Relaxed structures from a DFT study of these cases:
- tetrakis(dimethylamido)hafnium adsorbed on a full inhibitor layer of aniline (bound by aniline → C6H6N* + ½ H2; 4.5 per nm²) on bare TiN(100)
- the reaction Hf(NMe2)4 → C8H23HfN4* + H* (by C-H scission, on the surface's metal atoms; Hf(NMe2)4 = tetrakis(dimethylamido)hafnium) at a full inhibitor layer of aniline (bound by aniline → C6H6N* + ½ H2; 4.5 per nm²) on bare TiN(100)
- the reaction [C6H6N]* + Hf(NMe2)4 → NMe2* + [C6H6N]Hf(NMe2)3 (Hf(NMe2)4 = tetrakis(dimethylamido)hafnium) at a full inhibitor layer of aniline (bound by aniline → C6H6N* + ½ H2; 4.5 per nm²) on bare TiN(100)
- tetrakis(dimethylamido)hafnium adsorbed on a full inhibitor layer of aniline (bound by aniline → C6H6N* + ½ H2; 4.5 per nm²), less one molecule per cell, on bare TiN(100)
- the reaction [C6H5N]H* + Hf(NMe2)4 → [C6H5N]Hf(NMe2)3* + HNMe2 (Hf(NMe2)4 = tetrakis(dimethylamido)hafnium) at a full inhibitor layer of aniline (bound by aniline → C6H6N* + ½ H2; 4.5 per nm²), less one molecule per cell, on bare TiN(100)

They can include metastable forms and reference structures, such as a clean host or a free molecule. Learned potentials proposed many of the starting structures, and made any amorphous part.

A slab (C50H66HfN91Ti80), relaxed in r2SCAN+rVV10 with the first 80 atoms held:
288
Lattice="13.3585 0 0 0 13.3585 0 0 0 32.5" pbc="T T F"
N 0 0 6
N 6.679 0 6
Ti 4.676 0.668 6
Ti 11.355 0.668 6
N 2.672 1.336 6
N 9.351 1.336 6
Ti 0.668 2.004 6
Ti 7.347 2.004 6
N 5.343 2.672 6
N 12.023 2.672 6
Ti 3.34 3.34 6
Ti 10.019 3.34 6
N 1.336 4.008 6
N 8.015 4.008 6
Ti 6.011 4.676 6
Ti 12.691 4.676 6
N 4.008 5.343 6
N 10.687 5.343 6
Ti 2.004 6.011 6
Ti 8.683 6.011 6
N 0 6.679 6
N 6.679 6.679 6
Ti 4.676 7.347 6
Ti 11.355 7.347 6
N 2.672 8.015 6
N 9.351 8.015 6
Ti 0.668 8.683 6
Ti 7.347 8.683 6
N 5.343 9.351 6
N 12.023 9.351 6
Ti 3.34 10.019 6
Ti 10.019 10.019 6
N 1.336 10.687 6
N 8.015 10.687 6
Ti 6.011 11.355 6
Ti 12.691 11.355 6
N 4.008 12.023 6
N 10.687 12.023 6
Ti 2.004 12.691 6
Ti 8.683 12.691 6
Ti 0 0 8.112
Ti 6.679 0 8.112
N 4.676 0.668 8.112
N 11.355 0.668 8.112
Ti 2.672 1.336 8.112
Ti 9.351 1.336 8.112
N 0.668 2.004 8.112
N 7.347 2.004 8.112
Ti 5.343 2.672 8.112
Ti 12.023 2.672 8.112
N 3.34 3.34 8.112
N 10.019 3.34 8.112
Ti 1.336 4.008 8.112
Ti 8.015 4.008 8.112
N 6.011 4.676 8.112
N 12.691 4.676 8.112
Ti 4.008 5.343 8.112
Ti 10.687 5.343 8.112
N 2.004 6.011 8.112
N 8.683 6.011 8.112
Ti 0 6.679 8.112
Ti 6.679 6.679 8.112
N 4.676 7.347 8.112
N 11.355 7.347 8.112
Ti 2.672 8.015 8.112
Ti 9.351 8.015 8.112
N 0.668 8.683 8.112
N 7.347 8.683 8.112
Ti 5.343 9.351 8.112
Ti 12.023 9.351 8.112
N 3.34 10.019 8.112
N 10.019 10.019 8.112
Ti 1.336 10.687 8.112
Ti 8.015 10.687 8.112
N 6.011 11.355 8.112
N 12.691 11.355 8.112
Ti 4.008 12.023 8.112
Ti 10.687 12.023 8.112
N 2.004 12.691 8.112
N 8.683 12.691 8.112
N 13.354 0.005 10.246
Ti 4.687 0.652 10.227
Ti 11.36 0.668 10.241
N 2.676 1.333 10.249
N 9.354 1.33 10.238
Ti 0.673 2.02 10.219
Ti 7.356 2.001 10.228
N 5.341 2.676 10.241
Ti 3.322 3.346 10.226
Ti 10 3.356 10.235
N 1.34 4.013 10.249
Ti 6.055 4.692 10.227
Ti 12.719 4.681 10.237
N 4.011 5.345 10.246
Ti 1.969 6.015 10.224
Ti 8.65 6 10.23
Ti 4.703 7.334 10.225
Ti 11.382 7.326 10.223
N 2.681 8.012 10.247
N 9.357 8.007 10.244
Ti 0.672 8.676 10.22
Ti 7.349 8.68 10.234
N 5.337 9.357 10.241
N 12.014 9.353 10.238
Ti 3.309 10.033 10.236
Ti 9.983 10.034 10.221
Ti 12.728 11.349 10.225
Ti 6.051 11.361 10.229
N 10.686 12.024 10.245
Ti 1.982 12.688 10.232
Ti 8.642 12.679 10.219
N 6.673 0.005 10.253
N 12.018 2.679 10.254
N 8.02 4 10.259
N 10.688 5.342 10.252
N 0 6.68 10.254
N 6.682 6.685 10.262
N 1.337 10.683 10.252
N 8.015 10.679 10.253
N 4.009 12.021 10.252
Ti 9.346 1.336 12.237
Ti 5.346 2.66 12.22
Ti 4.017 5.351 12.239
Ti 2.665 8.015 12.248
Ti 9.348 8.024 12.223
Ti 5.355 9.344 12.224
Ti 12.033 9.357 12.22
Ti 10.682 12.025 12.228
N 4.643 0.673 12.323
Ti 2.643 1.357 12.279
N 0.658 2 12.265
N 7.347 1.995 12.31
Ti 12.049 2.651 12.272
N 3.367 3.34 12.336
N 10.037 3.331 12.346
N 6.013 4.677 12.333
N 12.684 4.679 12.341
Ti 10.694 5.33 12.264
N 2.018 6.028 12.342
N 8.702 6.013 12.34
N 4.661 7.352 12.342
N 11.341 7.364 12.322
N 0.668 8.669 12.291
N 7.356 8.68 12.338
N 6.003 11.349 12.325
Ti 3.989 12.033 12.258
N 2.007 12.687 12.327
N 8.688 12.698 12.326
Ti 13.346 13.339 12.291
N 11.343 0.662 12.368
Ti 1.392 4.056 12.43
N 3.351 10.023 12.356
N 10.03 10.016 12.352
N 12.672 11.357 12.355
Ti 8.034 3.989 12.517
Ti 6.665 6.668 12.517
Ti 13.323 6.7 12.515
Ti 1.347 10.675 12.483
Ti 6.654 13.338 12.477
Ti 8.045 10.679 12.553
H 10.614 6.364 14.344
H 9.621 1.756 14.403
H 4.827 4.806 14.429
H 3.243 8.881 14.439
N 6.475 0.104 14.45
N 7.979 3.881 14.493
N 1.436 4.044 14.491
N 13.274 6.742 14.5
N 6.657 6.785 14.517
N 1.121 10.516 14.452
N 7.994 10.79 14.504
H 0.775 4.779 14.73
H 7.441 11.629 14.714
H 7.044 0.888 14.762
H 7.468 4.687 14.843
H 9.903 8.923 14.78
H 0.322 11.056 14.758
H 5.049 11.213 14.768
C 1.838 1.712 14.905
H 2.912 1.889 14.905
C 0.964 2.831 14.872
H 0.793 7.05 14.916
H 7.31 7.49 14.856
C 1.335 0.424 15.032
C 13.313 0.209 15.115
C 12.941 2.606 15.135
H 2.01 12.938 15.067
C 12.463 1.318 15.242
C 11.091 5.931 15.222
C 9.02 1.84 15.309
H 12.275 3.457 15.255
C 2.582 8.767 15.297
H 12.906 12.582 15.304
H 11.413 1.16 15.439
C 5.007 5.225 15.415
C 1.474 9.631 15.429
C 4.756 12.031 15.423
C 5.456 13.254 15.352
C 8.232 2.992 15.499
C 12.457 6.185 15.455
C 5.975 6.24 15.577
C 9.359 9.16 15.694
C 8.362 10.156 15.663
H 9.235 5.248 16.004
H 9.705 13.32 16.094
H 5.629 1.852 16.225
C 10.29 5.355 16.2
H 3.834 7.306 16.22
C 5.118 0.897 16.282
C 9.147 0.871 16.298
H 3.57 3.931 16.317
C 2.961 7.929 16.339
C 3.835 11.807 16.444
C 4.327 4.686 16.498
H 3.357 10.839 16.52
C 0.752 9.574 16.641
C 12.97 5.811 16.716
C 7.707 3.189 16.798
H 13.253 10.228 16.771
H 0.661 5.989 16.92
C 6.237 6.666 16.899
H 10.518 7.819 16.892
C 9.724 8.554 16.89
C 7.748 10.503 16.888
H 6.979 11.269 16.886
H 7.137 4.089 16.999
H 6.979 7.443 17.061
C 4.179 0.67 17.27
C 10.818 4.968 17.423
H 11.386 10.953 17.37
C 3.534 12.797 17.371
C 8.56 1.052 17.543
C 2.249 7.904 17.53
H 11.728 12.692 17.547
H 0.88 2.45 17.718
C 12.168 5.212 17.671
C 1.132 8.729 17.664
C 7.876 2.242 17.791
C 4.6 5.121 17.791
H 11.786 2.088 17.944
H 3.951 1.468 17.97
C 5.563 6.114 17.976
C 9.089 8.888 18.081
C 8.1 9.87 18.067
C 11.362 11.804 18.07
H 2.799 12.618 18.148
H 10.185 4.502 18.169
H 8.647 0.29 18.306
H 2.56 7.25 18.336
H 10.298 11.958 18.315
H 4.07 4.7 18.637
H 12.605 4.925 18.621
H 0.547 8.711 18.576
C 0.967 2.209 18.787
H 7.434 2.419 18.766
H 1.951 1.763 18.948
C 11.96 1.835 19
H 5.79 6.471 18.975
H 9.372 8.4 19.005
H 7.6 10.152 18.988
N 13.289 1.298 19.213
H 11.191 1.104 19.281
H 0.93 3.16 19.344
H 11.816 9.468 19.347
N 12.158 11.556 19.252
H 11.78 2.748 19.592
H 3.434 10.941 19.618
H 1.853 10.174 19.805
C 11.716 10.375 19.964
Hf 0.024 12.886 20.201
H 10.658 10.445 20.262
C 2.543 10.883 20.263
H 3.651 0.022 20.399
N 1.906 12.169 20.418
H 12.309 10.228 20.875
C 2.78 13.15 21.033
H 2.243 0.735 21.21
H 2.869 10.477 21.234
H 11.137 1.058 21.617
H 3.155 12.807 22.009
N 12.696 13.097 22.119
C 11.569 0.563 22.492
H 0.766 11.825 22.982
H 10.77 13.33 22.967
H 11.857 1.352 23.205
C 13.266 12.435 23.273
H 12.534 11.775 23.767
H 0.249 13.159 24.031

A slab (C50H66HfN91Ti80), relaxed in r2SCAN+rVV10 with the first 80 atoms held:
288
Lattice="13.3585 0 0 0 13.3585 0 0 0 32.5" pbc="T T F"
N 0 0 6
N 6.679 0 6
Ti 4.676 0.668 6
Ti 11.355 0.668 6
N 2.672 1.336 6
N 9.351 1.336 6
Ti 0.668 2.004 6
Ti 7.347 2.004 6
N 5.343 2.672 6
N 12.023 2.672 6
Ti 3.34 3.34 6
Ti 10.019 3.34 6
N 1.336 4.008 6
N 8.015 4.008 6
Ti 6.011 4.676 6
Ti 12.691 4.676 6
N 4.008 5.343 6
N 10.687 5.343 6
Ti 2.004 6.011 6
Ti 8.683 6.011 6
N 0 6.679 6
N 6.679 6.679 6
Ti 4.676 7.347 6
Ti 11.355 7.347 6
N 2.672 8.015 6
N 9.351 8.015 6
Ti 0.668 8.683 6
Ti 7.347 8.683 6
N 5.343 9.351 6
N 12.023 9.351 6
Ti 3.34 10.019 6
Ti 10.019 10.019 6
N 1.336 10.687 6
N 8.015 10.687 6
Ti 6.011 11.355 6
Ti 12.691 11.355 6
N 4.008 12.023 6
N 10.687 12.023 6
Ti 2.004 12.691 6
Ti 8.683 12.691 6
Ti 0 0 8.112
Ti 6.679 0 8.112
N 4.676 0.668 8.112
N 11.355 0.668 8.112
Ti 2.672 1.336 8.112
Ti 9.351 1.336 8.112
N 0.668 2.004 8.112
N 7.347 2.004 8.112
Ti 5.343 2.672 8.112
Ti 12.023 2.672 8.112
N 3.34 3.34 8.112
N 10.019 3.34 8.112
Ti 1.336 4.008 8.112
Ti 8.015 4.008 8.112
N 6.011 4.676 8.112
N 12.691 4.676 8.112
Ti 4.008 5.343 8.112
Ti 10.687 5.343 8.112
N 2.004 6.011 8.112
N 8.683 6.011 8.112
Ti 0 6.679 8.112
Ti 6.679 6.679 8.112
N 4.676 7.347 8.112
N 11.355 7.347 8.112
Ti 2.672 8.015 8.112
Ti 9.351 8.015 8.112
N 0.668 8.683 8.112
N 7.347 8.683 8.112
Ti 5.343 9.351 8.112
Ti 12.023 9.351 8.112
N 3.34 10.019 8.112
N 10.019 10.019 8.112
Ti 1.336 10.687 8.112
Ti 8.015 10.687 8.112
N 6.011 11.355 8.112
N 12.691 11.355 8.112
Ti 4.008 12.023 8.112
Ti 10.687 12.023 8.112
N 2.004 12.691 8.112
N 8.683 12.691 8.112
N 13.357 0.005 10.241
Ti 4.687 0.658 10.228
Ti 11.351 0.657 10.235
N 2.677 1.333 10.247
N 9.355 1.327 10.241
Ti 0.687 2.027 10.215
Ti 7.358 1.989 10.227
N 5.343 2.676 10.235
N 12.019 2.68 10.243
Ti 3.315 3.345 10.225
Ti 9.988 3.356 10.223
N 1.337 4.013 10.249
Ti 6.061 4.686 10.224
Ti 12.725 4.695 10.222
N 4.009 5.344 10.241
N 10.686 5.346 10.248
Ti 1.961 6.013 10.217
Ti 8.643 6.005 10.223
Ti 4.703 7.335 10.219
Ti 11.381 7.34 10.23
N 2.678 8.012 10.236
N 9.357 8.008 10.24
Ti 0.667 8.682 10.234
Ti 7.35 8.677 10.234
N 5.339 9.359 10.239
N 12.014 9.352 10.248
Ti 3.307 10.035 10.223
Ti 9.991 10.036 10.229
Ti 12.725 11.334 10.227
Ti 6.051 11.369 10.232
N 4.014 12.023 10.247
Ti 1.991 12.688 10.226
Ti 8.649 12.674 10.226
N 6.676 0.003 10.26
N 8.019 3.999 10.255
N 6.678 6.684 10.259
N 13.356 6.689 10.263
N 1.337 10.685 10.255
N 8.015 10.678 10.259
N 10.689 12.02 10.25
Ti 9.364 1.327 12.232
Ti 5.356 2.659 12.212
Ti 12.034 2.664 12.226
Ti 10.689 5.342 12.236
Ti 4.003 5.351 12.23
Ti 2.664 8.023 12.227
Ti 9.339 8.016 12.226
Ti 5.353 9.344 12.22
Ti 3.998 12.038 12.242
Ti 13.348 13.355 12.231
N 4.655 0.672 12.338
Ti 2.651 1.352 12.292
N 0.655 1.994 12.292
N 7.357 1.987 12.302
N 10.034 3.336 12.347
N 3.364 3.35 12.321
N 6.011 4.667 12.321
N 12.673 4.688 12.344
N 2.024 6.023 12.324
N 8.695 6.014 12.334
N 4.649 7.354 12.325
N 0.675 8.691 12.327
N 7.342 8.671 12.337
Ti 12.032 9.359 12.253
N 3.356 10.028 12.327
N 10.028 10.008 12.333
N 6.003 11.36 12.345
Ti 10.689 12.023 12.257
N 2 12.704 12.334
N 8.699 12.685 12.339
N 11.36 0.672 12.393
N 11.334 7.351 12.355
N 12.685 11.362 12.356
Ti 1.363 4.032 12.462
Ti 8.049 3.981 12.521
Ti 6.642 6.654 12.513
Ti 13.324 6.691 12.541
Ti 1.359 10.696 12.517
Ti 8.036 10.669 12.528
Ti 6.67 13.348 12.518
H 3.228 8.813 14.296
H 3.312 2.127 14.423
N 1.275 3.827 14.431
H 4.724 4.612 14.352
N 6.648 0.236 14.498
N 7.976 3.92 14.482
N 6.492 6.676 14.498
N 0.093 6.805 14.508
H 9.299 8.237 14.487
N 8.008 10.628 14.503
N 1.373 10.717 14.504
H 10.035 2.178 14.647
H 7.139 1.094 14.739
H 7.317 4.648 14.748
H 0.568 4.429 14.842
H 10.991 5.783 14.835
H 0.96 7.285 14.75
H 11.004 9.56 14.814
H 5.381 11.25 14.765
H 7.64 11.521 14.831
H 10.31 11.78 14.758
C 2.404 1.743 14.889
H 7.13 7.373 14.882
H 0.851 11.5 14.891
C 1.316 2.628 15.074
H 11.942 12.435 15.136
H 12.691 9.972 15.174
C 4.86 5.052 15.337
C 2.756 8.882 15.273
C 8.881 8.549 15.443
H 3.3 13.23 15.407
C 2.438 0.51 15.531
C 5.786 6.099 15.524
C 1.816 9.904 15.509
C 9.54 2.409 15.589
C 8.46 3.312 15.609
C 12.96 6.179 15.627
C 8.209 9.777 15.558
C 11.715 9.77 15.632
C 5.248 11.931 15.601
C 11.014 12.032 15.584
C 5.877 13.191 15.567
C 11.668 5.634 15.677
C 0.26 2.206 15.905
H 12.776 2.874 16.062
H 3.966 7.332 16.069
H 10.531 12.847 16.129
H 3.46 3.698 16.219
H 11.796 8.851 16.212
C 1.394 0.114 16.349
C 3.249 8.099 16.302
C 4.171 4.492 16.407
H 9.689 6.831 16.416
N 11.234 10.883 16.426
C 0.306 0.968 16.519
C 9.15 7.756 16.548
C 5.718 0.671 16.691
H 10.963 1.309 16.735
H 6.184 1.651 16.681
H 1.429 6.403 16.738
C 4.555 11.512 16.731
C 10.081 1.933 16.776
C 11.21 4.997 16.823
C 0.418 6.02 16.77
C 1.363 10.045 16.841
H 4.13 10.518 16.751
C 7.904 3.626 16.871
H 7.056 4.295 16.911
H 10.196 4.629 16.853
C 5.975 6.543 16.853
C 7.754 10.115 16.852
H 1.453 12.54 16.891
H 6.647 7.37 17.029
H 7.178 11.02 16.965
H 0.587 10.774 17.06
H 12.852 0.651 17.159
H 8.313 12.794 17.485
C 2.849 8.305 17.613
C 4.392 4.932 17.705
C 4.997 0.255 17.795
C 8.751 8.144 17.817
C 4.421 12.345 17.834
C 12.025 4.848 17.936
C 13.32 5.36 17.895
C 5.307 5.963 17.914
C 1.891 9.279 17.866
C 9.551 2.289 18.008
C 8.441 3.127 18.042
C 8.034 9.332 17.956
H 12.576 8.702 18.154
H 3.256 7.7 18.412
H 3.857 4.483 18.534
Hf 11.013 11.097 18.491
H 4.891 0.928 18.64
C 8.246 12.75 18.574
H 0.624 5.245 18.746
H 11.485 7.447 18.744
H 8.971 7.517 18.671
H 3.87 12.011 18.705
H 11.653 4.337 18.816
H 7.366 12.147 18.84
H 8.049 0.413 18.922
H 9.987 1.912 18.924
H 5.492 6.336 18.916
H 1.543 9.438 18.878
H 7.681 9.649 18.932
H 7.993 3.407 18.99
C 12.027 8.358 19.037
H 11.701 0.728 19.074
N 9.458 12.221 19.154
H 0.098 0.745 19.301
N 12.551 12.182 19.345
N 11.138 9.381 19.543
C 12.523 0.247 19.607
H 1.277 11.878 19.638
H 12.783 8.066 19.782
H 0.233 10.493 20.031
C 0.3 11.581 20.056
H 9.935 8.029 20.629
C 9.47 12.425 20.593
H 12.391 0.453 20.682
H 9.411 0.136 20.844
C 10.487 8.971 20.762
H 10.391 12.036 21.039
H 9.776 9.727 21.101
H 0.301 11.882 21.117
H 8.619 11.928 21.083
H 11.214 8.801 21.571

A slab (C50H66HfN91Ti80), relaxed in r2SCAN+rVV10 with the first 80 atoms held:
288
Lattice="13.3585 0 0 0 13.3585 0 0 0 32.5" pbc="T T F"
N 0 0 6
N 6.679 0 6
Ti 4.676 0.668 6
Ti 11.355 0.668 6
N 2.672 1.336 6
N 9.351 1.336 6
Ti 0.668 2.004 6
Ti 7.347 2.004 6
N 5.343 2.672 6
N 12.023 2.672 6
Ti 3.34 3.34 6
Ti 10.019 3.34 6
N 1.336 4.008 6
N 8.015 4.008 6
Ti 6.011 4.676 6
Ti 12.691 4.676 6
N 4.008 5.343 6
N 10.687 5.343 6
Ti 2.004 6.011 6
Ti 8.683 6.011 6
N 0 6.679 6
N 6.679 6.679 6
Ti 4.676 7.347 6
Ti 11.355 7.347 6
N 2.672 8.015 6
N 9.351 8.015 6
Ti 0.668 8.683 6
Ti 7.347 8.683 6
N 5.343 9.351 6
N 12.023 9.351 6
Ti 3.34 10.019 6
Ti 10.019 10.019 6
N 1.336 10.687 6
N 8.015 10.687 6
Ti 6.011 11.355 6
Ti 12.691 11.355 6
N 4.008 12.023 6
N 10.687 12.023 6
Ti 2.004 12.691 6
Ti 8.683 12.691 6
Ti 0 0 8.112
Ti 6.679 0 8.112
N 4.676 0.668 8.112
N 11.355 0.668 8.112
Ti 2.672 1.336 8.112
Ti 9.351 1.336 8.112
N 0.668 2.004 8.112
N 7.347 2.004 8.112
Ti 5.343 2.672 8.112
Ti 12.023 2.672 8.112
N 3.34 3.34 8.112
N 10.019 3.34 8.112
Ti 1.336 4.008 8.112
Ti 8.015 4.008 8.112
N 6.011 4.676 8.112
N 12.691 4.676 8.112
Ti 4.008 5.343 8.112
Ti 10.687 5.343 8.112
N 2.004 6.011 8.112
N 8.683 6.011 8.112
Ti 0 6.679 8.112
Ti 6.679 6.679 8.112
N 4.676 7.347 8.112
N 11.355 7.347 8.112
Ti 2.672 8.015 8.112
Ti 9.351 8.015 8.112
N 0.668 8.683 8.112
N 7.347 8.683 8.112
Ti 5.343 9.351 8.112
Ti 12.023 9.351 8.112
N 3.34 10.019 8.112
N 10.019 10.019 8.112
Ti 1.336 10.687 8.112
Ti 8.015 10.687 8.112
N 6.011 11.355 8.112
N 12.691 11.355 8.112
Ti 4.008 12.023 8.112
Ti 10.687 12.023 8.112
N 2.004 12.691 8.112
N 8.683 12.691 8.112
N 0 0.001 10.238
Ti 4.697 0.663 10.226
Ti 11.369 0.659 10.223
N 2.678 1.336 10.244
N 9.355 1.332 10.229
Ti 0.679 2.037 10.219
Ti 7.351 2.012 10.242
N 12.02 2.672 10.238
Ti 3.311 3.364 10.249
Ti 10.004 3.352 10.222
Ti 12.734 4.668 10.227
N 10.689 5.34 10.245
Ti 1.958 5.99 10.241
Ti 8.635 6.001 10.224
Ti 4.703 7.322 10.23
Ti 11.393 7.323 10.217
N 2.679 7.999 10.242
N 9.359 8.007 10.236
Ti 0.671 8.672 10.211
Ti 7.343 8.681 10.22
N 12.013 9.347 10.228
N 5.334 9.358 10.238
Ti 3.306 10.03 10.224
Ti 9.978 10.036 10.218
N 1.338 10.679 10.25
Ti 12.732 11.338 10.223
Ti 6.054 11.369 10.235
N 4.011 12.023 10.245
N 10.686 12.021 10.239
Ti 1.98 12.681 10.223
Ti 8.641 12.687 10.216
N 6.675 0.011 10.266
N 5.337 2.684 10.255
N 1.341 4.012 10.261
N 8.02 4.003 10.264
Ti 6.048 4.691 10.252
N 4.006 5.344 10.252
N -0.001 6.675 10.255
N 6.677 6.683 10.282
N 8.012 10.686 10.251
Ti 9.359 1.346 12.216
Ti 2.645 1.358 12.247
Ti 5.363 2.665 12.243
Ti 10.691 5.323 12.225
Ti 2.658 8.019 12.223
Ti 9.356 8.019 12.215
Ti 5.336 9.349 12.215
Ti 12.034 9.355 12.211
Ti 3.986 12.033 12.235
Ti 10.68 12.022 12.224
N 11.346 0.649 12.319
N 4.636 0.672 12.325
N 0.671 1.996 12.253
N 7.354 2.022 12.339
Ti 12.05 2.633 12.26
N 10.051 3.319 12.32
N 12.67 4.671 12.335
Ti 4.015 5.35 12.262
N 8.702 6.02 12.332
N 11.344 7.35 12.321
N 4.656 7.357 12.339
N 0.669 8.671 12.259
N 7.353 8.698 12.264
N 10.018 10.009 12.33
N 2.007 12.683 12.324
N 8.703 12.703 12.318
Ti 13.353 13.297 12.271
N 3.348 3.341 12.392
N 6.02 4.695 12.397
N 1.992 6.012 12.409
N 3.347 10.009 12.367
N 12.675 11.339 12.361
N 6.005 11.357 12.372
Ti 8.057 4.016 12.527
Ti 1.36 10.64 12.494
Ti 8.04 10.691 12.523
Ti 6.646 13.356 12.507
Ti 6.683 6.692 12.574
Ti 13.3 6.7 12.552
Ti 1.323 4.066 12.723
H 7.014 8.256 14.312
H 8.985 1.492 14.396
N 6.547 0.324 14.473
N 8.352 4.113 14.516
H 4.82 5.391 14.478
H 10.526 6.801 14.505
N 13.228 6.915 14.512
N 6.788 7.285 14.528
H 10.669 10.349 14.48
N 1.21 10.493 14.47
N 8.018 10.732 14.504
N 1.229 3.844 14.621
H 3.078 8.55 14.645
H 7.121 1.125 14.715
H 0.429 11.087 14.716
H 4.862 11.59 14.66
C 12.728 2.285 14.824
C 0.763 2.572 14.824
H 12.027 3.114 14.781
H 3.33 3.497 14.782
H 8.242 5.072 14.836
H 3.061 5.716 14.8
H 7.084 11 14.81
H 0.824 6.937 14.87
H 11.228 0.785 14.99
C 12.284 0.992 14.971
C 1.66 1.482 15.016
C 1.194 0.18 15.125
H 2.734 1.652 15.065
H 5.753 3.291 15.141
C 13.181 13.284 15.071
C 3.992 5.31 15.204
H 1.901 12.727 15.249
H 12.759 12.307 15.254
C 9.069 1.947 15.381
C 10.968 7.152 15.431
C 10.276 10.689 15.43
C 12.37 7.252 15.539
C 8.756 3.307 15.551
N 3.763 3.922 15.603
C 2.703 8.931 15.595
C 1.75 9.968 15.61
C 8.886 10.869 15.565
C 5.1 12.086 15.6
C 5.971 13.192 15.608
C 4.981 3.171 15.917
H 12.459 4.84 15.949
C 6.671 7.243 15.904
H 4.725 2.118 16.024
H 6.711 5.113 16.119
H 4.294 5.911 16.054
H 6.536 9.379 16.092
H 9.594 0.069 16.26
C 9.403 1.119 16.443
H 9.069 7.343 16.392
H 12.171 10.581 16.396
C 10.141 7.427 16.51
C 11.124 10.827 16.516
H 11.318 3.67 16.649
C 6.685 6.054 16.646
C 6.599 8.446 16.638
H 4.003 7.678 16.735
H 3.978 10.69 16.744
C 12.886 7.634 16.794
C 3.234 8.435 16.776
C 4.61 11.559 16.785
C 6.261 0.411 16.868
H 6.914 1.273 16.905
H 5.413 3.499 16.863
C 8.867 3.796 16.875
C 12.11 4.389 16.878
H 0.604 7.683 16.921
C 1.374 10.472 16.878
C 8.407 11.188 16.853
H 0.674 11.298 16.927
Hf 1.789 3.742 17.003
H 8.746 4.855 17.047
H 7.343 11.318 17
H 11.657 5.18 17.491
H 0.727 0.935 17.557
N 13.204 3.751 17.568
C 9.441 1.613 17.738
C 10.67 7.81 17.736
H 2.243 0.044 17.825
C 10.641 11.184 17.769
C 9.173 2.966 17.936
C 12.053 7.905 17.864
C 9.268 11.352 17.924
H 4.378 4.931 17.993
C 6.73 6.074 18.033
C 6.622 8.461 18.02
C 2.848 8.945 18.011
C 1.907 9.968 18.049
C 4.948 12.107 18.015
C 5.775 13.229 18.041
N 2.364 2.141 18.123
C 1.629 0.89 18.17
N 2.314 5.254 18.259
H 6.576 9.414 18.536
H 9.679 0.956 18.565
H 12.056 2.313 18.615
H 6.788 5.132 18.569
C 3.69 5.485 18.633
H 3.975 6.54 18.566
H 10.013 8.034 18.566
H 11.315 11.285 18.611
C 6.708 7.271 18.738
C 12.739 3.153 18.806
H 12.494 8.196 18.812
H 9.244 3.395 18.93
H 0.39 5.763 18.929
H 3.301 8.576 18.921
H 8.854 11.61 18.894
H 4.564 11.671 18.93
H 6.058 0.325 18.984
H 1.601 10.396 18.998
H 4.04 3.001 19.082
H 1.308 0.664 19.199
H 3.905 1.252 19.243
C 3.33 2.184 19.204
C 1.43 5.915 19.206
H 1.621 6.995 19.237
H 0.217 2.797 19.408
H 12.183 3.89 19.404
H 3.887 5.169 19.67
H 6.747 7.275 19.82
H 2.837 2.309 20.183
H 1.587 5.526 20.224
